Relaxed structures from a DFT study of TaCl5 adsorbed on bare α-quartz SiO2(0001), closed by siloxane bridges

They can include metastable forms and reference structures, such as a clean host or a free molecule. Learned potentials proposed many of the starting structures, and made any amorphous part.

A slab (Cl5H14O77Si35Ta), relaxed in r2SCAN+rVV10 with the first 56 atoms held:
132
Lattice="12.8783 0 0 -6.4392 11.153 0 0 0 29" pbc="T T F"
O 4.898 0.035 5
H 0.004 0.703 5.009
O 0.299 1.628 5
H 8.283 2.296 5.009
O 8.578 3.221 5
H 3.683 3.89 5.009
O 3.978 4.815 5
H -0.916 5.483 5.009
O -0.621 6.408 5
H 7.363 7.076 5.009
O 7.658 8.001 5
H 2.764 8.669 5.009
O 3.058 9.595 5
H -1.836 10.263 5.009
H 6.634 0.006 5.192
H 2.035 1.599 5.192
H 10.314 3.192 5.192
H 5.714 4.786 5.192
H 1.115 6.379 5.192
H -3.485 7.972 5.192
H 4.794 9.565 5.192
O 7.541 0.274 5.441
O 2.942 1.867 5.441
O -1.658 3.46 5.441
O 6.621 5.053 5.441
O 2.022 6.647 5.441
O -2.578 8.24 5.441
O 5.701 9.833 5.441
Si 4.106 0.968 6.098
Si -0.493 2.562 6.098
Si 7.786 4.155 6.098
Si 3.187 5.748 6.098
Si -1.413 7.341 6.098
Si 6.866 8.935 6.098
Si 2.267 10.528 6.098
O 9.677 0.513 6.697
O 5.077 2.107 6.697
O 0.478 3.7 6.697
O 8.757 5.293 6.697
O 4.157 6.887 6.697
O -0.442 8.48 6.697
O -5.042 10.073 6.697
O -0.869 1.538 7.291
O 7.41 3.131 7.291
O 2.81 4.724 7.291
O -1.789 6.317 7.291
O 6.49 7.911 7.291
O 1.891 9.504 7.291
O -2.709 11.097 7.291
Si 10.744 0.739 7.89
Si 6.144 2.333 7.89
Si 1.545 3.926 7.89
Si -3.054 5.519 7.89
Si 5.224 7.113 7.89
Si 0.625 8.706 7.89
Si -3.974 10.299 7.89
O 6.544 0.879 8.454
O 1.942 2.473 8.457
O 10.222 4.065 8.457
O 5.625 5.66 8.454
O 1.027 7.253 8.454
O -3.58 8.843 8.452
O 4.708 10.44 8.455
O 10.15 1.571 9.133
O 5.559 3.167 9.136
O 0.957 4.762 9.136
O -3.644 6.352 9.135
O 4.635 7.947 9.135
O 0.037 9.54 9.136
O -4.561 11.133 9.136
Si 1.862 1.481 9.72
Si 10.136 3.071 9.717
Si 5.547 4.669 9.717
Si 0.943 6.263 9.716
Si -3.661 7.854 9.716
Si 4.624 9.449 9.718
Si 0.023 11.042 9.717
O 7.704 0.245 10.689
O 0.551 1.584 10.671
O 3.106 1.84 10.689
O 8.825 3.176 10.668
O -1.498 3.421 10.688
O 4.234 4.773 10.666
O 6.79 5.026 10.688
O -0.366 6.377 10.669
O 2.177 6.622 10.696
O 7.907 7.957 10.668
O -2.415 8.214 10.681
O 3.31 9.559 10.664
O 5.866 9.802 10.69
O -1.29 11.151 10.665
Si 7.83 0.316 12.305
Si 0.509 1.43 12.296
Si 3.233 1.911 12.304
Si 8.784 3.022 12.293
Si -1.372 3.495 12.303
Si 4.196 4.615 12.291
Si 6.916 5.099 12.304
Si -0.417 6.204 12.289
Si 2.317 6.684 12.308
Si 7.868 7.806 12.293
Si -2.287 8.287 12.296
Si 3.267 9.4 12.289
Si 5.992 9.876 12.306
Si -1.333 10.994 12.289
O 8.861 1.471 12.709
O 4.27 3.064 12.706
O -0.339 4.653 12.694
O 7.948 6.254 12.708
O 3.343 7.847 12.694
O -1.252 9.441 12.694
O -5.854 11.032 12.71
O 2.846 5.267 12.844
O -1.76 6.87 12.84
O 1.917 10.05 12.85
O 3.758 0.493 12.851
O 6.376 0.596 12.935
O -0.84 2.082 12.857
O 1.779 2.191 12.935
O 7.438 3.68 12.853
O 10.055 3.78 12.934
O 5.462 5.378 12.933
O 6.52 8.459 12.855
O -3.739 8.567 12.93
O 4.537 10.155 12.934
O 0.861 6.934 12.97
Cl 1.354 4.535 15.641
Cl 0.139 8.765 15.694
Cl 2.951 7.274 15.9
Cl -1.432 6.007 15.973
Ta 0.763 6.647 16.324
Cl 0.807 6.628 18.556

A slab (Cl5H14O77Si35Ta), relaxed in r2SCAN+rVV10 with the first 56 atoms held:
132
Lattice="12.8783 0 0 -6.4392 11.153 0 0 0 29" pbc="T T F"
O 4.898 0.035 5
H 0.004 0.703 5.009
O 0.299 1.628 5
H 8.283 2.296 5.009
O 8.578 3.221 5
H 3.683 3.89 5.009
O 3.978 4.815 5
H -0.916 5.483 5.009
O -0.621 6.408 5
H 7.363 7.076 5.009
O 7.658 8.001 5
H 2.764 8.669 5.009
O 3.058 9.595 5
H -1.836 10.263 5.009
H 6.634 0.006 5.192
H 2.035 1.599 5.192
H 10.314 3.192 5.192
H 5.714 4.786 5.192
H 1.115 6.379 5.192
H -3.485 7.972 5.192
H 4.794 9.565 5.192
O 7.541 0.274 5.441
O 2.942 1.867 5.441
O -1.658 3.46 5.441
O 6.621 5.053 5.441
O 2.022 6.647 5.441
O -2.578 8.24 5.441
O 5.701 9.833 5.441
Si 4.106 0.968 6.098
Si -0.493 2.562 6.098
Si 7.786 4.155 6.098
Si 3.187 5.748 6.098
Si -1.413 7.341 6.098
Si 6.866 8.935 6.098
Si 2.267 10.528 6.098
O 9.677 0.513 6.697
O 5.077 2.107 6.697
O 0.478 3.7 6.697
O 8.757 5.293 6.697
O 4.157 6.887 6.697
O -0.442 8.48 6.697
O -5.042 10.073 6.697
O -0.869 1.538 7.291
O 7.41 3.131 7.291
O 2.81 4.724 7.291
O -1.789 6.317 7.291
O 6.49 7.911 7.291
O 1.891 9.504 7.291
O -2.709 11.097 7.291
Si 10.744 0.739 7.89
Si 6.144 2.333 7.89
Si 1.545 3.926 7.89
Si -3.054 5.519 7.89
Si 5.224 7.113 7.89
Si 0.625 8.706 7.89
Si -3.974 10.299 7.89
O 6.543 0.882 8.46
O 1.953 2.475 8.454
O 10.223 4.066 8.455
O 5.625 5.662 8.46
O 1.022 7.253 8.456
O -3.576 8.847 8.46
O 4.708 10.44 8.453
O 10.155 1.573 9.135
O 5.555 3.17 9.133
O 0.948 4.758 9.131
O -3.643 6.354 9.134
O 4.627 7.947 9.131
O 0.034 9.541 9.133
O -4.565 11.136 9.132
Si 1.866 1.484 9.716
Si 10.141 3.075 9.717
Si 5.543 4.669 9.72
Si 0.937 6.258 9.715
Si -3.656 7.854 9.721
Si 4.621 9.447 9.713
Si 0.02 11.04 9.72
O 7.704 0.237 10.691
O 0.551 1.6 10.659
O 3.109 1.833 10.689
O 8.828 3.182 10.666
O -1.495 3.434 10.688
O 4.231 4.773 10.671
O 6.785 5.024 10.692
O -0.373 6.365 10.667
O 2.184 6.607 10.682
O 7.912 7.956 10.672
O -2.412 8.21 10.691
O 3.307 9.564 10.661
O 5.864 9.793 10.684
O -1.29 11.145 10.671
Si 7.832 0.317 12.306
Si 0.51 1.436 12.283
Si 3.233 1.911 12.305
Si 8.786 3.028 12.29
Si -1.367 3.505 12.303
Si 4.188 4.62 12.296
Si 6.912 5.099 12.308
Si -0.412 6.213 12.293
Si 2.313 6.69 12.296
Si 7.869 7.805 12.298
Si -2.286 8.285 12.307
Si 3.27 9.402 12.284
Si 5.998 9.876 12.299
Si -1.332 10.992 12.297
O 8.863 1.476 12.701
O 4.263 3.069 12.71
O -0.336 4.662 12.708
O 7.944 6.254 12.713
O 3.348 7.848 12.685
O -1.254 9.441 12.71
O -5.845 11.034 12.679
O -0.838 2.086 12.847
O 3.761 0.496 12.858
O 6.379 0.596 12.938
O 1.778 2.193 12.931
O 7.44 3.681 12.855
O 10.058 3.78 12.937
O 2.842 5.279 12.857
O 5.458 5.378 12.939
O -1.758 6.868 12.856
O 0.861 6.973 12.928
O 6.521 8.46 12.855
O -3.739 8.564 12.938
O 1.93 10.058 12.862
O 4.543 10.157 12.929
Cl 10.399 1.008 15.627
Cl 4.405 8.175 15.791
Cl 6.691 10.451 15.954
Ta 4.504 10.248 16.716
Cl 2.297 10.026 17.391
Cl 5.192 10.424 18.862

A slab (Cl5H14O77Si35Ta), relaxed in r2SCAN+rVV10 with the first 56 atoms held:
132
Lattice="12.8783 0 0 -6.4392 11.153 0 0 0 29" pbc="T T F"
O 4.898 0.035 5
H 0.004 0.703 5.009
O 0.299 1.628 5
H 8.283 2.296 5.009
O 8.578 3.221 5
H 3.683 3.89 5.009
O 3.978 4.815 5
H -0.916 5.483 5.009
O -0.621 6.408 5
H 7.363 7.076 5.009
O 7.658 8.001 5
H 2.764 8.669 5.009
O 3.058 9.595 5
H -1.836 10.263 5.009
H 6.634 0.006 5.192
H 2.035 1.599 5.192
H 10.314 3.192 5.192
H 5.714 4.786 5.192
H 1.115 6.379 5.192
H -3.485 7.972 5.192
H 4.794 9.565 5.192
O 7.541 0.274 5.441
O 2.942 1.867 5.441
O -1.658 3.46 5.441
O 6.621 5.053 5.441
O 2.022 6.647 5.441
O -2.578 8.24 5.441
O 5.701 9.833 5.441
Si 4.106 0.968 6.098
Si -0.493 2.562 6.098
Si 7.786 4.155 6.098
Si 3.187 5.748 6.098
Si -1.413 7.341 6.098
Si 6.866 8.935 6.098
Si 2.267 10.528 6.098
O 9.677 0.513 6.697
O 5.077 2.107 6.697
O 0.478 3.7 6.697
O 8.757 5.293 6.697
O 4.157 6.887 6.697
O -0.442 8.48 6.697
O -5.042 10.073 6.697
O -0.869 1.538 7.291
O 7.41 3.131 7.291
O 2.81 4.724 7.291
O -1.789 6.317 7.291
O 6.49 7.911 7.291
O 1.891 9.504 7.291
O -2.709 11.097 7.291
Si 10.744 0.739 7.89
Si 6.144 2.333 7.89
Si 1.545 3.926 7.89
Si -3.054 5.519 7.89
Si 5.224 7.113 7.89
Si 0.625 8.706 7.89
Si -3.974 10.299 7.89
O 6.546 0.881 8.457
O 1.948 2.474 8.456
O 10.22 4.064 8.453
O 5.629 5.662 8.457
O 1.027 7.253 8.455
O -3.576 8.847 8.46
O 4.705 10.44 8.459
O 10.151 1.573 9.133
O 5.553 3.169 9.133
O 0.954 4.761 9.134
O -3.642 6.354 9.135
O 4.628 7.946 9.131
O 0.037 9.541 9.134
O -4.565 11.135 9.134
Si 1.863 1.482 9.717
Si 10.136 3.073 9.716
Si 5.544 4.669 9.718
Si 0.942 6.262 9.717
Si -3.657 7.854 9.721
Si 4.617 9.445 9.719
Si 0.027 11.041 9.719
O 7.709 0.243 10.69
O 0.554 1.597 10.67
O 3.098 1.838 10.697
O 8.827 3.177 10.668
O -1.496 3.431 10.681
O 4.23 4.779 10.665
O 6.787 5.02 10.691
O -0.371 6.373 10.664
O 2.184 6.615 10.69
O 7.91 7.956 10.673
O -2.414 8.212 10.691
O 3.306 9.55 10.669
O 5.862 9.791 10.69
O -1.285 11.145 10.668
Si 7.836 0.318 12.305
Si 0.503 1.424 12.29
Si 3.238 1.903 12.309
Si 8.788 3.025 12.294
Si -1.367 3.506 12.295
Si 4.187 4.62 12.29
Si 6.912 5.095 12.307
Si -0.412 6.214 12.289
Si 2.311 6.688 12.305
Si 7.869 7.802 12.298
Si -2.286 8.283 12.306
Si 3.265 9.395 12.295
Si 5.988 9.867 12.305
Si -1.323 10.987 12.293
O 8.869 1.474 12.709
O 4.264 3.066 12.692
O -0.331 4.66 12.691
O 7.945 6.251 12.711
O 3.343 7.844 12.709
O -1.25 9.436 12.708
O -5.857 11.026 12.694
O 3.767 0.486 12.848
O -0.84 2.089 12.841
O 6.382 0.598 12.935
O 7.441 3.678 12.857
O 10.06 3.786 12.93
O 2.838 5.269 12.851
O 5.457 5.375 12.935
O -1.76 6.864 12.853
O 0.857 6.968 12.936
O 6.52 8.455 12.859
O -3.739 8.562 12.938
O 1.92 10.053 12.856
O 4.536 10.153 12.936
O 1.782 2.155 12.969
Cl 1.1 3.999 15.695
Cl -4.174 10.906 15.657
Cl 3.893 2.473 15.908
Cl -0.504 1.258 15.977
Ta 1.697 1.874 16.332
Cl 1.738 1.865 18.563

A slab (Cl5H14O77Si35Ta), relaxed in r2SCAN+rVV10 with the first 56 atoms held:
132
Lattice="12.8783 0 0 -6.4392 11.153 0 0 0 29" pbc="T T F"
O 4.898 0.035 5
H 0.004 0.703 5.009
O 0.299 1.628 5
H 8.283 2.296 5.009
O 8.578 3.221 5
H 3.683 3.89 5.009
O 3.978 4.815 5
H -0.916 5.483 5.009
O -0.621 6.408 5
H 7.363 7.076 5.009
O 7.658 8.001 5
H 2.764 8.669 5.009
O 3.058 9.595 5
H -1.836 10.263 5.009
H 6.634 0.006 5.192
H 2.035 1.599 5.192
H 10.314 3.192 5.192
H 5.714 4.786 5.192
H 1.115 6.379 5.192
H -3.485 7.972 5.192
H 4.794 9.565 5.192
O 7.541 0.274 5.441
O 2.942 1.867 5.441
O -1.658 3.46 5.441
O 6.621 5.053 5.441
O 2.022 6.647 5.441
O -2.578 8.24 5.441
O 5.701 9.833 5.441
Si 4.106 0.968 6.098
Si -0.493 2.562 6.098
Si 7.786 4.155 6.098
Si 3.187 5.748 6.098
Si -1.413 7.341 6.098
Si 6.866 8.935 6.098
Si 2.267 10.528 6.098
O 9.677 0.513 6.697
O 5.077 2.107 6.697
O 0.478 3.7 6.697
O 8.757 5.293 6.697
O 4.157 6.887 6.697
O -0.442 8.48 6.697
O -5.042 10.073 6.697
O -0.869 1.538 7.291
O 7.41 3.131 7.291
O 2.81 4.724 7.291
O -1.789 6.317 7.291
O 6.49 7.911 7.291
O 1.891 9.504 7.291
O -2.709 11.097 7.291
Si 10.744 0.739 7.89
Si 6.144 2.333 7.89
Si 1.545 3.926 7.89
Si -3.054 5.519 7.89
Si 5.224 7.113 7.89
Si 0.625 8.706 7.89
Si -3.974 10.299 7.89
O 6.542 0.88 8.458
O 1.949 2.475 8.457
O 10.224 4.066 8.454
O 5.625 5.662 8.46
O 1.032 7.255 8.455
O -3.576 8.847 8.458
O 4.705 10.441 8.459
O 10.147 1.573 9.131
O 5.555 3.169 9.134
O 0.955 4.762 9.133
O -3.642 6.354 9.135
O 4.628 7.947 9.131
O 0.032 9.539 9.133
O -4.564 11.136 9.133
Si 1.867 1.483 9.719
Si 10.138 3.073 9.714
Si 5.543 4.669 9.721
Si 0.947 6.263 9.716
Si -3.656 7.854 9.72
Si 4.62 9.446 9.718
Si 0.021 11.039 9.718
O 7.706 0.236 10.686
O 0.554 1.595 10.668
O 3.111 1.834 10.69
O 8.83 3.188 10.668
O -1.492 3.419 10.681
O 4.231 4.774 10.672
O 6.786 5.022 10.693
O -0.368 6.379 10.661
O 2.189 6.613 10.69
O 7.911 7.957 10.672
O -2.413 8.213 10.69
O 3.31 9.553 10.671
O 5.866 9.794 10.687
O -1.289 11.145 10.67
Si 7.835 0.318 12.3
Si 0.517 1.432 12.292
Si 3.238 1.91 12.306
Si 8.792 3.03 12.292
Si -1.36 3.503 12.293
Si 4.19 4.62 12.297
Si 6.915 5.098 12.308
Si -0.41 6.217 12.285
Si 2.315 6.691 12.306
Si 7.87 7.806 12.297
Si -2.285 8.285 12.306
Si 3.272 9.401 12.296
Si 5.997 9.875 12.301
Si -1.329 10.991 12.296
O 8.868 1.476 12.694
O 4.268 3.068 12.71
O -0.328 4.662 12.682
O 7.947 6.254 12.711
O 3.345 7.849 12.71
O -1.252 9.44 12.71
O -5.843 11.03 12.687
O 3.765 0.495 12.858
O 6.382 0.598 12.933
O -0.83 2.09 12.857
O 1.784 2.192 12.934
O 7.447 3.683 12.859
O 10.068 3.78 12.935
O 2.843 5.276 12.86
O 5.461 5.377 12.938
O -1.757 6.866 12.851
O 0.86 6.97 12.934
O 6.523 8.46 12.857
O -3.738 8.564 12.938
O 1.928 10.059 12.86
O 4.545 10.16 12.933
Cl 10.246 1.105 15.651
Cl 0.403 3.721 15.736
Cl 0.525 0.505 16.004
Ta -0.936 2.168 16.715
Cl 10.476 3.858 17.324
Cl -0.555 1.646 18.88
